Relaxed structures from a DFT study of a (001) superlattice of anatase TiO2 and HfO2; 1 and 1 cation planes in turn, stress-free

They can include metastable forms, forms that only their symmetry keeps from distorting, and reference structures, such as a clean host or a free molecule. Many lattices were held, and may come from another functional. Learned potentials proposed many of the starting structures, and made any amorphous part.

A crystal, started in the anatase structure (HfTiO4), relaxed in PBEsol with the lattice free:
{"group": "C2", "cell": {"a": 5.514, "b": 5.524, "c": 5.684, "beta": 118.38}, "sites": [["Hf", "2b", 0, 0.2551, 0.5], ["O", "4c", 0.1948, 0.003, 0.3916], ["O", "4c", 0.2181, 0.2495, 0.9277], ["Ti", "2a", 0, 0.9737, 0]]}

A crystal, started in the anatase structure (HfTiO4), relaxed in r2SCAN+rVV10 with the lattice free:
{"group": "C2", "cell": {"a": 5.513, "b": 5.522, "c": 5.675, "beta": 118.39}, "sites": [["Hf", "2b", 0, 0.2546, 0.5], ["O", "4c", 0.195, 0.0022, 0.3927], ["O", "4c", 0.2179, 0.2495, 0.9286], ["Ti", "2a", 0, 0.9758, 0]]}

A crystal, started in the anatase structure (HfTiO4), relaxed in LDA with the lattice free:
{"group": "C2", "cell": {"a": 5.464, "b": 5.47, "c": 5.647, "beta": 118.23}, "sites": [["Hf", "2b", 0, 0.2541, 0.5], ["O", "4c", 0.1951, 0.0026, 0.3908], ["O", "4c", 0.2172, 0.2481, 0.928], ["Ti", "2a", 0, 0.9781, 0]]}
